Relaxed structures from a DFT study of Sn at the coincidence interface of Cu(111) with bcc Ta(110)

They can include metastable forms and reference structures, such as a clean host or a free molecule. Learned potentials proposed many of the starting structures, and made any amorphous part.

A periodic cell (Cu97SnTa40), relaxed in r2SCAN with the first 24 atoms held:
138
Lattice="7.5846 4.379 0 -2.5282 8.7579 0 0.9129 1.7468 23.9855" pbc="T T T"
Ta 0.338 3.872 20.048
Ta 3.619 4.77 20.002
Ta 6.896 5.652 20.015
Ta 4.634 7.392 20.05
Ta -0.975 8.268 20.037
Ta 0.043 10.903 19.997
Ta 3.338 11.817 20.033
Ta 1.357 6.507 20.109
Ta 2.33 9.189 20.098
Ta 5.619 10.016 20.083
Cu 1.108 2.26 22.237
Cu 2.27 4.449 22.222
Cu 5.094 4.63 22.236
Cu 1.385 11.192 22.22
Cu 3.554 6.615 22.31
Cu 6.22 6.824 22.319
Cu 0.084 9.008 22.298
Cu 5.026 13.202 22.303
Cu 4.904 8.844 22.408
Cu 3.815 10.988 22.425
Cu 6.289 11.154 22.401
Cu 7.389 9.021 22.455
Cu 1.112 6.769 22.619
Cu 2.482 8.844 22.604
Cu 2.806 2.094 0.329
Cu 0.248 2.047 0.409
Cu 6.588 4.242 0.39
Cu 4.062 4.251 0.396
Cu -0.973 8.676 0.369
Cu 2.805 10.818 0.408
Cu 5.351 10.847 0.449
Cu 1.521 4.213 0.495
Cu 2.806 6.386 0.548
Cu 5.31 6.423 0.5
Cu 4.075 8.607 0.506
Cu 1.531 8.654 0.495
Cu -1.03 4.247 0.586
Cu 0.245 6.467 0.591
Cu 1.55 1.353 2.456
Cu 0.264 3.511 2.547
Cu 2.812 3.523 2.487
Cu 5.339 3.529 2.472
Cu 4.062 5.694 2.546
Cu 6.602 5.71 2.503
Cu 2.773 7.893 2.548
Cu 1.53 10.11 2.491
Cu 4.051 10.096 2.51
Cu 5.337 12.3 2.483
Cu -1.029 5.718 2.588
Cu 1.514 5.696 2.571
Cu 0.248 7.924 2.553
Cu 5.296 7.886 2.578
Cu 0.285 0.614 4.548
Cu 4.069 2.798 4.543
Cu 1.54 2.799 4.553
Cu 0.237 4.983 4.613
Cu 2.786 4.977 4.58
Cu 5.335 4.984 4.559
Cu -1.018 7.177 4.622
Cu 1.5 7.163 4.61
Cu 4.027 7.163 4.607
Cu 6.576 7.177 4.588
Cu 0.262 9.37 4.574
Cu 2.778 9.353 4.574
Cu 5.286 9.358 4.622
Cu 4.064 11.552 4.552
Cu 0.265 2.08 6.597
Cu 2.787 2.07 6.608
Cu 6.601 4.249 6.591
Cu 1.502 4.266 6.617
Cu 4.058 4.258 6.593
Cu 5.305 6.454 6.623
Cu 2.793 10.798 6.603
Cu 0.236 6.442 6.704
Cu 2.756 6.427 6.659
Cu -1.008 8.633 6.669
Cu 1.506 8.614 6.654
Cu 4.025 8.614 6.686
Cu 6.553 8.646 6.671
Cu 5.298 10.814 6.692
Cu 2.754 3.573 8.613
Cu 6.593 5.711 8.597
Cu 1.479 10.091 8.641
Cu 2.792 12.252 8.585
Cu 1.48 1.357 8.681
Cu 0.256 3.539 8.668
Cu 4.049 5.737 8.658
Cu 2.77 7.835 8.739
Cu 5.28 12.264 8.748
Cu -1.009 5.724 8.802
Cu 1.501 5.701 8.777
Cu 0.234 7.903 8.78
Cu 5.337 7.91 8.752
Cu 4.047 10.068 8.755
Cu 5.346 4.93 10.543
Cu 3.953 2.908 10.583
Cu 6.697 7.06 10.709
Cu 1.563 2.874 10.755
Cu 2.925 5.11 10.839
Cu 0.055 9.477 10.795
Cu 5.217 13.692 10.812
Cu 0.267 4.856 10.866
Cu -1.08 7.256 10.881
Sn 2.62 9.233 10.929
Cu 3.906 11.523 10.918
Cu 1.348 6.99 10.989
Cu 4.311 7.18 10.956
Cu 5.427 9.44 10.966
Ta 0.962 1.706 13.109
Ta 1.944 4.319 13.127
Ta 5.27 5.223 13.068
Ta 6.277 7.851 13.142
Ta 1.752 11.324 13.101
Ta -0.312 6.072 13.179
Ta 2.961 6.933 13.188
Ta 0.701 8.661 13.203
Ta 5.047 12.225 13.176
Ta 4.065 9.593 13.292
Ta 0.338 3.89 15.442
Ta 3.619 4.756 15.394
Ta 6.904 5.652 15.407
Ta 0.082 10.893 15.403
Ta 3.365 11.784 15.435
Ta 1.346 6.514 15.476
Ta 4.626 7.382 15.46
Ta -0.936 8.27 15.469
Ta 2.357 9.146 15.496
Ta 5.653 10.022 15.511
Ta 0.962 1.708 17.725
Ta 1.973 4.337 17.734
Ta 5.247 5.211 17.717
Ta 1.706 11.34 17.73
Ta -0.301 6.073 17.806
Ta 2.974 6.966 17.786
Ta 6.265 7.828 17.766
Ta 0.706 8.709 17.784
Ta 3.985 9.596 17.807
Ta 5.001 12.221 17.759

A periodic cell (Cu97SnTa40), relaxed in r2SCAN with the first 24 atoms held:
138
Lattice="7.5846 4.379 0 -2.5282 8.7579 0 0.9129 1.7468 23.9855" pbc="T T T"
Ta 0.338 3.872 20.048
Ta 3.619 4.77 20.002
Ta 6.896 5.652 20.015
Ta 4.634 7.392 20.05
Ta -0.975 8.268 20.037
Ta 0.043 10.903 19.997
Ta 3.338 11.817 20.033
Ta 1.357 6.507 20.109
Ta 2.33 9.189 20.098
Ta 5.619 10.016 20.083
Cu 1.108 2.26 22.237
Cu 2.27 4.449 22.222
Cu 5.094 4.63 22.236
Cu 1.385 11.192 22.22
Cu 3.554 6.615 22.31
Cu 6.22 6.824 22.319
Cu 0.084 9.008 22.298
Cu 5.026 13.202 22.303
Cu 4.904 8.844 22.408
Cu 3.815 10.988 22.425
Cu 6.289 11.154 22.401
Cu 7.389 9.021 22.455
Cu 1.112 6.769 22.619
Cu 2.482 8.844 22.604
Cu 2.833 2.094 0.33
Cu 0.276 2.048 0.407
Cu 6.615 4.242 0.388
Cu 4.09 4.251 0.396
Cu -0.945 8.676 0.369
Cu 2.832 10.818 0.41
Cu 5.379 10.847 0.447
Cu 1.549 4.215 0.493
Cu 2.831 6.386 0.545
Cu 5.338 6.423 0.5
Cu 4.103 8.606 0.505
Cu 1.558 8.653 0.5
Cu -1.003 4.246 0.588
Cu 0.272 6.465 0.596
Cu 1.603 1.353 2.455
Cu 0.317 3.512 2.544
Cu 2.865 3.524 2.485
Cu 5.39 3.527 2.473
Cu 4.112 5.695 2.542
Cu 6.654 5.71 2.497
Cu 2.825 7.893 2.549
Cu 1.582 10.109 2.495
Cu 4.104 10.095 2.51
Cu 5.388 12.299 2.481
Cu -0.976 5.716 2.593
Cu 1.565 5.697 2.574
Cu 0.3 7.922 2.56
Cu 5.348 7.886 2.581
Cu 0.36 0.616 4.542
Cu 1.618 2.802 4.549
Cu 4.144 2.799 4.546
Cu 0.316 4.981 4.619
Cu 2.862 4.981 4.58
Cu 5.409 4.986 4.55
Cu -0.945 7.175 4.626
Cu 1.578 7.164 4.616
Cu 4.103 7.162 4.608
Cu 6.653 7.175 4.582
Cu 0.336 9.371 4.579
Cu 2.853 9.352 4.577
Cu 5.363 9.356 4.626
Cu 4.139 11.549 4.553
Cu 0.369 2.088 6.591
Cu 2.886 2.074 6.615
Cu 1.614 4.271 6.627
Cu 4.155 4.26 6.59
Cu 6.698 4.253 6.579
Cu 5.407 6.452 6.618
Cu 2.889 10.795 6.606
Cu 0.337 6.444 6.704
Cu 2.859 6.435 6.672
Cu -0.916 8.633 6.666
Cu 1.602 8.618 6.656
Cu 4.12 8.617 6.687
Cu 6.665 8.647 6.667
Cu 5.391 10.805 6.703
Cu 2.886 3.571 8.635
Cu 6.73 5.715 8.593
Cu 2.92 12.252 8.567
Cu 0.394 3.545 8.684
Cu 4.174 5.712 8.66
Cu 5.479 7.931 8.698
Cu -0.921 10.125 8.674
Cu 1.615 10.075 8.658
Cu 5.394 12.258 8.737
Cu -0.887 5.736 8.8
Cu 1.626 5.711 8.786
Cu 0.35 7.912 8.769
Cu 2.845 7.89 8.756
Cu 4.133 10.05 8.801
Cu 1.634 11.608 10.55
Cu 5.555 4.88 10.568
Cu 0.26 9.482 10.738
Cu 1.745 2.864 10.795
Cu 6.89 7.075 10.754
Cu 5.408 13.695 10.774
Cu 0.425 4.897 10.871
Cu 3.051 5.01 10.906
Cu -0.929 7.301 10.879
Sn 4.311 7.297 10.921
Cu 4.024 11.442 10.87
Cu 1.491 7.087 10.969
Cu 2.625 9.34 10.958
Cu 5.582 9.54 10.991
Ta 0.935 1.71 13.108
Ta 5.202 5.2 13.092
Ta 1.683 11.304 13.076
Ta 5.012 12.225 13.146
Ta 1.906 4.319 13.165
Ta -0.323 6.087 13.178
Ta 6.247 7.869 13.187
Ta 0.676 8.685 13.158
Ta 3.991 9.601 13.191
Ta 2.889 6.944 13.288
Ta 3.594 4.754 15.421
Ta 6.873 5.649 15.403
Ta 0.052 10.888 15.406
Ta 3.339 11.781 15.409
Ta 0.304 3.894 15.458
Ta 1.3 6.52 15.512
Ta 4.598 7.393 15.484
Ta -0.967 8.272 15.452
Ta 2.332 9.158 15.473
Ta 5.606 10.027 15.474
Ta 0.946 1.703 17.725
Ta 1.96 4.334 17.742
Ta 5.239 5.208 17.725
Ta 1.698 11.337 17.721
Ta -0.323 6.078 17.805
Ta 2.962 6.971 17.798
Ta 6.248 7.831 17.77
Ta 0.691 8.711 17.779
Ta 3.973 9.601 17.798
Ta 4.988 12.219 17.75

A periodic cell (Cu97SnTa40), relaxed in r2SCAN with the first 24 atoms held:
138
Lattice="7.5846 4.379 0 -2.5282 8.7579 0 0.9129 1.7468 23.9855" pbc="T T T"
Ta 0.338 3.872 20.048
Ta 3.619 4.77 20.002
Ta 6.896 5.652 20.015
Ta 4.634 7.392 20.05
Ta -0.975 8.268 20.037
Ta 0.043 10.903 19.997
Ta 3.338 11.817 20.033
Ta 1.357 6.507 20.109
Ta 2.33 9.189 20.098
Ta 5.619 10.016 20.083
Cu 1.108 2.26 22.237
Cu 2.27 4.449 22.222
Cu 5.094 4.63 22.236
Cu 1.385 11.192 22.22
Cu 3.554 6.615 22.31
Cu 6.22 6.824 22.319
Cu 0.084 9.008 22.298
Cu 5.026 13.202 22.303
Cu 4.904 8.844 22.408
Cu 3.815 10.988 22.425
Cu 6.289 11.154 22.401
Cu 7.389 9.021 22.455
Cu 1.112 6.769 22.619
Cu 2.482 8.844 22.604
Cu 2.82 2.116 0.331
Cu 0.264 2.071 0.411
Cu 4.076 4.274 0.396
Cu 6.602 4.264 0.388
Cu -0.957 8.701 0.366
Cu 2.818 10.84 0.409
Cu 5.366 10.87 0.443
Cu 1.537 4.239 0.499
Cu 5.325 6.444 0.501
Cu 4.091 8.629 0.506
Cu 1.547 8.676 0.496
Cu -1.016 4.267 0.585
Cu 2.821 6.412 0.551
Cu 0.259 6.489 0.591
Cu 1.579 1.394 2.461
Cu 0.294 3.553 2.545
Cu 2.841 3.566 2.49
Cu 5.363 3.569 2.473
Cu 4.091 5.737 2.547
Cu 6.63 5.749 2.501
Cu 4.078 10.137 2.507
Cu 1.557 10.15 2.498
Cu 5.364 12.341 2.476
Cu 1.543 5.743 2.573
Cu -1.002 5.758 2.582
Cu 2.802 7.938 2.552
Cu 5.326 7.926 2.577
Cu 0.277 7.968 2.553
Cu 0.324 0.669 4.547
Cu 4.101 11.61 4.547
Cu 1.584 2.861 4.556
Cu 4.105 2.858 4.555
Cu 0.28 5.044 4.605
Cu 2.827 5.043 4.58
Cu 5.373 5.042 4.559
Cu -0.979 7.238 4.608
Cu 1.544 7.233 4.616
Cu 4.072 7.225 4.606
Cu 6.62 7.231 4.581
Cu 0.302 9.431 4.589
Cu 2.819 9.417 4.585
Cu 5.327 9.415 4.613
Cu 2.84 2.147 6.634
Cu 0.328 2.152 6.592
Cu 4.101 4.342 6.601
Cu 6.649 4.32 6.592
Cu 1.563 4.352 6.615
Cu 5.361 6.525 6.616
Cu 2.837 10.886 6.617
Cu 0.296 6.533 6.678
Cu 2.814 6.528 6.66
Cu -0.959 8.705 6.673
Cu 1.567 8.709 6.682
Cu 4.075 8.694 6.689
Cu 6.611 8.715 6.652
Cu 5.346 10.89 6.669
Cu 5.367 3.604 8.601
Cu 2.814 3.665 8.635
Cu 6.666 5.802 8.584
Cu 1.553 1.435 8.697
Cu 0.335 3.625 8.655
Cu -0.909 5.839 8.712
Cu 1.588 5.819 8.744
Cu 4.091 5.845 8.658
Cu 5.384 7.978 8.715
Cu 1.565 10.187 8.711
Cu 4.05 10.172 8.734
Cu 0.319 8.022 8.777
Cu 2.828 7.982 8.823
Cu 5.345 12.348 8.752
Cu 5.406 5.099 10.528
Cu 4.022 3.011 10.613
Cu 6.776 7.152 10.705
Cu 1.615 2.942 10.77
Cu 0.449 5.02 10.835
Cu 0.225 9.626 10.798
Cu 5.283 13.762 10.798
Cu 2.974 5.18 10.859
Cu 1.556 7.207 10.914
Cu -0.866 7.468 10.938
Sn 5.452 9.601 10.918
Cu 3.836 11.639 10.919
Cu 4.259 7.289 10.958
Cu 2.625 9.4 10.984
Ta 0.972 1.663 13.112
Ta 1.953 4.279 13.136
Ta 5.234 5.139 13.062
Ta 1.698 11.255 13.107
Ta -0.293 6.046 13.209
Ta 2.954 6.89 13.201
Ta 6.228 7.777 13.167
Ta 0.721 8.637 13.159
Ta 5.053 12.174 13.161
Ta 3.942 9.538 13.287
Ta 0.318 3.856 15.439
Ta 3.61 4.717 15.408
Ta 6.895 5.612 15.392
Ta 0.061 10.858 15.417
Ta 3.357 11.747 15.432
Ta 1.337 6.481 15.488
Ta 4.613 7.346 15.467
Ta -0.943 8.235 15.451
Ta 2.332 9.112 15.504
Ta 5.626 9.987 15.498
Ta 0.952 1.69 17.724
Ta 1.963 4.319 17.739
Ta 5.246 5.191 17.717
Ta 1.701 11.325 17.734
Ta -0.311 6.059 17.806
Ta 2.972 6.949 17.786
Ta 6.258 7.815 17.765
Ta 0.697 8.693 17.783
Ta 3.981 9.583 17.808
Ta 5 12.204 17.757

A periodic cell (Cu97SnTa40), relaxed in r2SCAN with the first 24 atoms held:
138
Lattice="7.5846 4.379 0 -2.5282 8.7579 0 0.9129 1.7468 23.9855" pbc="T T T"
Ta 0.338 3.872 20.048
Ta 3.619 4.77 20.002
Ta 6.896 5.652 20.015
Ta 4.634 7.392 20.05
Ta -0.975 8.268 20.037
Ta 0.043 10.903 19.997
Ta 3.338 11.817 20.033
Ta 1.357 6.507 20.109
Ta 2.33 9.189 20.098
Ta 5.619 10.016 20.083
Cu 1.108 2.26 22.237
Cu 2.27 4.449 22.222
Cu 5.094 4.63 22.236
Cu 1.385 11.192 22.22
Cu 3.554 6.615 22.31
Cu 6.22 6.824 22.319
Cu 0.084 9.008 22.298
Cu 5.026 13.202 22.303
Cu 4.904 8.844 22.408
Cu 3.815 10.988 22.425
Cu 6.289 11.154 22.401
Cu 7.389 9.021 22.455
Cu 1.112 6.769 22.619
Cu 2.482 8.844 22.604
Cu 2.821 2.072 0.331
Cu 0.261 2.025 0.406
Cu 4.077 4.229 0.397
Cu 6.601 4.22 0.389
Cu -0.958 8.655 0.368
Cu 2.821 10.798 0.412
Cu 5.366 10.824 0.447
Cu 1.535 4.188 0.49
Cu 2.818 6.362 0.543
Cu 5.324 6.402 0.502
Cu 1.547 8.634 0.499
Cu 4.091 8.584 0.505
Cu -1.016 4.224 0.586
Cu 0.26 6.444 0.594
Cu 1.577 1.312 2.454
Cu 0.29 3.467 2.542
Cu 2.839 3.482 2.486
Cu 5.366 3.491 2.476
Cu 4.086 5.655 2.545
Cu 6.628 5.67 2.501
Cu 2.804 7.852 2.547
Cu 1.561 10.072 2.493
Cu 4.083 10.056 2.512
Cu 5.365 12.26 2.475
Cu -1.001 5.673 2.588
Cu 1.54 5.652 2.568
Cu 5.325 7.845 2.584
Cu 0.278 7.884 2.552
Cu 0.322 0.555 4.539
Cu 4.11 2.744 4.545
Cu 4.106 11.497 4.549
Cu 1.579 2.738 4.551
Cu 0.277 4.914 4.611
Cu 2.821 4.92 4.582
Cu 5.369 4.934 4.56
Cu -0.979 7.116 4.607
Cu 1.544 7.101 4.601
Cu 4.067 7.106 4.617
Cu 6.615 7.115 4.593
Cu 0.306 9.313 4.565
Cu 2.824 9.296 4.574
Cu 5.331 9.297 4.634
Cu 0.315 2.001 6.597
Cu 2.847 1.992 6.603
Cu 1.557 4.173 6.626
Cu 4.104 4.192 6.597
Cu 6.645 4.184 6.582
Cu 5.355 6.384 6.643
Cu 1.568 8.53 6.632
Cu -0.96 8.559 6.638
Cu 2.849 10.727 6.598
Cu 0.285 6.353 6.672
Cu 2.817 6.354 6.673
Cu 4.082 8.544 6.706
Cu 6.61 8.558 6.689
Cu 5.348 10.737 6.69
Cu 2.844 3.466 8.628
Cu 6.658 5.627 8.611
Cu 1.576 9.96 8.624
Cu 2.862 12.166 8.57
Cu 0.312 3.426 8.712
Cu 1.572 5.564 8.716
Cu 4.136 5.637 8.705
Cu 0.273 7.82 8.693
Cu -0.97 10.033 8.657
Cu 5.331 12.184 8.717
Cu -0.964 5.621 8.784
Cu 2.856 7.789 8.769
Cu 5.388 7.82 8.791
Cu 4.077 9.971 8.793
Cu 1.59 11.435 10.522
Cu 5.495 4.775 10.59
Cu 0.208 9.39 10.714
Cu 1.697 2.796 10.78
Cu 6.734 6.914 10.777
Cu 5.375 13.624 10.772
Cu 0.217 4.684 10.931
Cu 3.131 4.887 10.925
Sn 1.483 6.925 10.926
Cu -1.093 7.146 10.852
Cu 5.377 9.324 10.911
Cu 3.99 11.372 10.884
Cu 4.317 7.127 10.984
Cu 2.705 9.233 10.958
Ta 0.926 1.757 13.104
Ta 5.252 5.282 13.092
Ta 1.714 11.392 13.06
Ta 4.997 12.277 13.148
Ta 1.898 4.373 13.156
Ta -0.351 6.117 13.214
Ta 6.231 7.905 13.152
Ta 0.719 8.757 13.173
Ta 4 9.652 13.204
Ta 3.011 7.005 13.287
Ta 0.311 3.932 15.446
Ta 3.601 4.794 15.417
Ta 6.893 5.687 15.415
Ta -0.949 8.311 15.444
Ta 0.061 10.932 15.386
Ta 3.345 11.824 15.421
Ta 1.326 6.558 15.501
Ta 4.621 7.433 15.494
Ta 2.34 9.197 15.476
Ta 5.612 10.064 15.489
Ta 0.956 1.723 17.721
Ta 1.963 4.353 17.742
Ta 5.245 5.224 17.728
Ta 1.699 11.358 17.72
Ta -0.313 6.096 17.806
Ta 2.966 6.986 17.799
Ta 6.257 7.848 17.77
Ta 0.697 8.727 17.776
Ta 3.975 9.619 17.797
Ta 4.998 12.24 17.754

A periodic cell (Cu97SnTa40), relaxed in r2SCAN with the first 24 atoms held:
138
Lattice="7.5846 4.379 0 -2.5282 8.7579 0 0.9129 1.7468 23.9855" pbc="T T T"
Ta 0.338 3.872 20.048
Ta 3.619 4.77 20.002
Ta 6.896 5.652 20.015
Ta 4.634 7.392 20.05
Ta -0.975 8.268 20.037
Ta 0.043 10.903 19.997
Ta 3.338 11.817 20.033
Ta 1.357 6.507 20.109
Ta 2.33 9.189 20.098
Ta 5.619 10.016 20.083
Cu 1.108 2.26 22.237
Cu 2.27 4.449 22.222
Cu 5.094 4.63 22.236
Cu 1.385 11.192 22.22
Cu 3.554 6.615 22.31
Cu 6.22 6.824 22.319
Cu 0.084 9.008 22.298
Cu 5.026 13.202 22.303
Cu 4.904 8.844 22.408
Cu 3.815 10.988 22.425
Cu 6.289 11.154 22.401
Cu 7.389 9.021 22.455
Cu 1.112 6.769 22.619
Cu 2.482 8.844 22.604
Cu 2.846 2.071 0.329
Cu 0.286 2.025 0.404
Cu 4.102 4.229 0.395
Cu 6.626 4.22 0.386
Cu -0.933 8.654 0.367
Cu 2.844 10.795 0.411
Cu 5.39 10.822 0.447
Cu 1.556 4.188 0.487
Cu 2.84 6.361 0.541
Cu 5.348 6.401 0.502
Cu 1.571 8.63 0.502
Cu 4.114 8.582 0.506
Cu -0.992 4.221 0.59
Cu 0.283 6.439 0.6
Cu 1.625 1.31 2.449
Cu 0.334 3.465 2.544
Cu 2.884 3.481 2.477
Cu 5.413 3.488 2.469
Cu 4.13 5.653 2.544
Cu 6.675 5.669 2.495
Cu 1.607 10.066 2.494
Cu 4.126 10.051 2.514
Cu 5.411 12.256 2.474
Cu 1.583 5.648 2.571
Cu -0.959 5.667 2.599
Cu 2.847 7.846 2.552
Cu 5.368 7.842 2.59
Cu 0.323 7.878 2.557
Cu 0.394 0.556 4.532
Cu 1.649 2.739 4.543
Cu 4.178 2.741 4.532
Cu 5.439 4.93 4.548
Cu 4.173 11.494 4.547
Cu 0.342 4.909 4.62
Cu 2.887 4.915 4.58
Cu -0.915 7.111 4.617
Cu 1.608 7.091 4.609
Cu 4.132 7.099 4.625
Cu 6.682 7.111 4.595
Cu 0.373 9.306 4.568
Cu 2.888 9.286 4.579
Cu 5.391 9.289 4.646
Cu 0.414 2.007 6.594
Cu 1.646 4.178 6.635
Cu 4.197 4.186 6.581
Cu 5.454 6.381 6.637
Cu 1.652 8.511 6.638
Cu -0.871 8.555 6.647
Cu 0.409 10.746 6.587
Cu 2.935 10.722 6.584
Cu 4.213 12.949 6.571
Cu 0.365 6.348 6.684
Cu 2.9 6.348 6.684
Cu 4.157 8.525 6.729
Cu 6.694 8.554 6.698
Cu 5.428 10.73 6.698
Cu 2.99 12.167 8.549
Cu 2.952 3.442 8.607
Cu 6.786 5.638 8.617
Cu 1.688 9.94 8.593
Cu 0.421 3.435 8.727
Cu 1.64 5.612 8.747
Cu 4.276 5.644 8.66
Cu 0.391 7.792 8.722
Cu -0.851 10.036 8.652
Cu 5.441 12.187 8.715
Cu -0.863 5.625 8.797
Cu 2.927 7.757 8.844
Cu 5.494 7.822 8.803
Cu 4.174 9.949 8.786
Cu 1.779 11.378 10.495
Cu 5.701 4.764 10.629
Cu 0.383 9.337 10.654
Cu 1.815 2.716 10.838
Cu 6.869 6.951 10.803
Cu -0.932 7.157 10.832
Cu -2.033 9.256 10.771
Cu 4.144 11.335 10.836
Cu 0.361 4.771 10.927
Sn 3.146 4.984 10.899
Cu 2.783 9.145 10.943
Cu 5.52 9.356 10.932
Cu 1.461 7.032 10.961
Cu 4.437 7.227 11.018
Ta 0.89 1.751 13.13
Ta 5.215 5.301 13.134
Ta 0.67 8.735 13.13
Ta 1.661 11.369 13.052
Ta 4.973 12.281 13.13
Ta -0.361 6.141 13.187
Ta 2.931 7.031 13.21
Ta 6.225 7.917 13.169
Ta 3.983 9.652 13.182
Ta 1.837 4.363 13.269
Ta 3.582 4.801 15.445
Ta 6.862 5.686 15.427
Ta -0.976 8.306 15.44
Ta 0.044 10.928 15.4
Ta 3.319 11.82 15.407
Ta 0.272 3.933 15.49
Ta 1.304 6.569 15.489
Ta 4.578 7.44 15.469
Ta 2.316 9.198 15.454
Ta 5.59 10.07 15.479
Ta 0.945 1.718 17.726
Ta 5.229 5.225 17.731
Ta 1.693 11.354 17.723
Ta 4.982 12.235 17.749
Ta 1.954 4.355 17.754
Ta -0.326 6.1 17.804
Ta 2.953 6.992 17.795
Ta 6.238 7.851 17.774
Ta 0.687 8.726 17.766
Ta 3.963 9.618 17.791

A periodic cell (Cu97SnTa40), relaxed in r2SCAN with the first 24 atoms held:
138
Lattice="7.5846 4.379 0 -2.5282 8.7579 0 0.9129 1.7468 23.9855" pbc="T T T"
Ta 0.338 3.872 20.048
Ta 3.619 4.77 20.002
Ta 6.896 5.652 20.015
Ta 4.634 7.392 20.05
Ta -0.975 8.268 20.037
Ta 0.043 10.903 19.997
Ta 3.338 11.817 20.033
Ta 1.357 6.507 20.109
Ta 2.33 9.189 20.098
Ta 5.619 10.016 20.083
Cu 1.108 2.26 22.237
Cu 2.27 4.449 22.222
Cu 5.094 4.63 22.236
Cu 1.385 11.192 22.22
Cu 3.554 6.615 22.31
Cu 6.22 6.824 22.319
Cu 0.084 9.008 22.298
Cu 5.026 13.202 22.303
Cu 4.904 8.844 22.408
Cu 3.815 10.988 22.425
Cu 6.289 11.154 22.401
Cu 7.389 9.021 22.455
Cu 1.112 6.769 22.619
Cu 2.482 8.844 22.604
Cu 2.792 2.115 0.33
Cu 0.236 2.071 0.412
Cu 4.047 4.274 0.394
Cu 6.573 4.264 0.387
Cu -0.988 8.7 0.368
Cu 2.79 10.839 0.408
Cu 5.334 10.869 0.446
Cu 1.509 4.237 0.501
Cu 5.295 6.446 0.499
Cu 4.062 8.63 0.509
Cu 1.516 8.677 0.493
Cu -1.044 4.268 0.583
Cu 2.791 6.412 0.553
Cu 0.229 6.491 0.588
Cu 1.525 1.395 2.465
Cu 0.241 3.554 2.549
Cu 2.788 3.566 2.491
Cu 5.309 3.569 2.471
Cu 4.036 5.737 2.545
Cu 6.576 5.751 2.499
Cu 2.746 7.939 2.549
Cu 4.02 10.136 2.511
Cu 1.501 10.15 2.496
Cu 5.305 12.341 2.479
Cu 1.487 5.744 2.573
Cu -1.059 5.759 2.578
Cu 5.273 7.927 2.576
Cu 0.218 7.971 2.551
Cu 0.243 0.671 4.547
Cu 1.508 2.86 4.563
Cu 4.028 2.856 4.554
Cu 0.197 5.048 4.604
Cu 2.746 5.042 4.577
Cu 5.295 5.041 4.553
Cu -1.065 7.238 4.609
Cu 1.455 7.238 4.609
Cu 3.99 7.225 4.599
Cu 6.545 7.232 4.582
Cu 0.222 9.433 4.594
Cu 2.734 9.414 4.588
Cu 5.245 9.415 4.613
Cu 4.018 11.608 4.55
Cu 2.746 2.147 6.647
Cu 0.229 2.151 6.597
Cu 3.996 4.339 6.59
Cu 6.544 4.317 6.589
Cu 1.454 4.353 6.61
Cu 2.692 6.531 6.637
Cu 5.261 6.527 6.602
Cu 2.734 10.876 6.626
Cu 0.174 6.534 6.686
Cu -1.062 8.711 6.67
Cu 1.456 8.707 6.699
Cu 3.965 8.685 6.684
Cu 6.503 8.719 6.651
Cu 5.239 10.884 6.678
Cu 0.196 3.635 8.642
Cu 5.215 3.608 8.588
Cu 2.677 3.669 8.637
Cu 6.534 5.803 8.579
Cu 3.951 5.861 8.601
Cu 1.431 1.436 8.71
Cu 1.44 5.827 8.724
Cu 5.257 8.005 8.714
Cu 3.971 10.113 8.742
Cu 1.439 10.183 8.75
Cu 5.245 12.361 8.723
Cu -1.057 5.818 8.773
Cu 0.185 8.013 8.798
Cu 2.697 7.978 8.828
Cu 5.18 5.167 10.505
Cu 6.573 7.198 10.641
Cu 3.773 3.039 10.693
Cu 1.404 2.926 10.765
Cu 0.268 5.003 10.809
Cu 2.792 5.242 10.782
Cu 0.07 9.585 10.833
Cu 7.666 5.072 10.854
Cu 1.384 7.185 10.93
Cu -1.04 7.378 10.931
Cu 4.145 7.4 10.911
Cu 5.447 9.487 10.945
Sn 3.786 11.559 10.913
Cu 2.498 9.308 11.019
Ta 1.017 1.667 13.137
Ta 1.994 4.272 13.108
Ta 5.309 5.166 13.055
Ta 6.298 7.81 13.116
Ta -0.263 6.028 13.178
Ta 2.977 6.886 13.168
Ta 0.737 8.623 13.182
Ta 4.03 9.501 13.211
Ta 1.754 11.23 13.162
Ta 5.121 12.182 13.279
Ta 0.355 3.862 15.43
Ta 3.645 4.722 15.394
Ta 6.919 5.618 15.407
Ta 4.646 7.344 15.439
Ta 0.097 10.858 15.432
Ta 1.371 6.473 15.477
Ta -0.897 8.233 15.498
Ta 2.383 9.102 15.481
Ta 5.659 9.973 15.484
Ta 3.386 11.741 15.462
Ta 0.965 1.694 17.728
Ta 1.983 4.323 17.734
Ta 5.255 5.197 17.719
Ta 1.719 11.325 17.738
Ta -0.292 6.055 17.805
Ta 2.987 6.95 17.778
Ta 6.271 7.816 17.754
Ta 0.719 8.69 17.79
Ta 3.998 9.576 17.804
Ta 5.011 12.201 17.77
